Relaxed structures from a DFT study of the gas-phase abstraction Ir(MeCp)(cod) + OH → Ir(cyclo[C(CH2)CHCHCHCH])(cod) + H2O; cod: 1,5-cyclooctadiene

They can include metastable forms and fragments. Learned potentials proposed many of the starting structures.

The reactants' complex (14 C, 20 H, 1 Ir and 1 O atoms, doublet), relaxed in ωB97X-D3(BJ):
36
pbc="F F F"
Ir -0.037 -0.237 0.245
C 2.614 -1.993 2.161
H 3.41 -1.37 2.597
H 2.81 -2.132 1.082
H 2.633 -2.981 2.645
C 1.273 -1.351 2.296
C 0.029 -2.002 2.213
H -0.115 -3.077 2.09
C -1.011 -1.015 2.17
H -2.082 -1.22 2.187
C -0.405 0.279 2.329
H -0.917 1.216 2.543
C 1.017 0.06 2.308
H 1.781 0.828 2.433
C -1.871 0.487 -0.47
H -2.668 0.262 0.247
C -1.419 -0.618 -1.27
H -1.923 -1.578 -1.103
C -0.805 -0.474 -2.65
H -1.587 -0.279 -3.407
H -0.349 -1.443 -2.898
C 0.29 0.605 -2.689
H -0.117 1.575 -3.017
H 1.048 0.328 -3.436
C 0.975 0.766 -1.337
H 2.013 0.425 -1.296
C 0.568 1.71 -0.356
H 1.349 2.064 0.326
C -0.604 2.662 -0.506
H -0.791 3.117 0.48
H -0.336 3.492 -1.186
C -1.867 1.931 -0.972
H -1.952 1.941 -2.069
H -2.762 2.451 -0.597
O 1.155 -1.804 -0.586
H 0.653 -2.623 -0.504
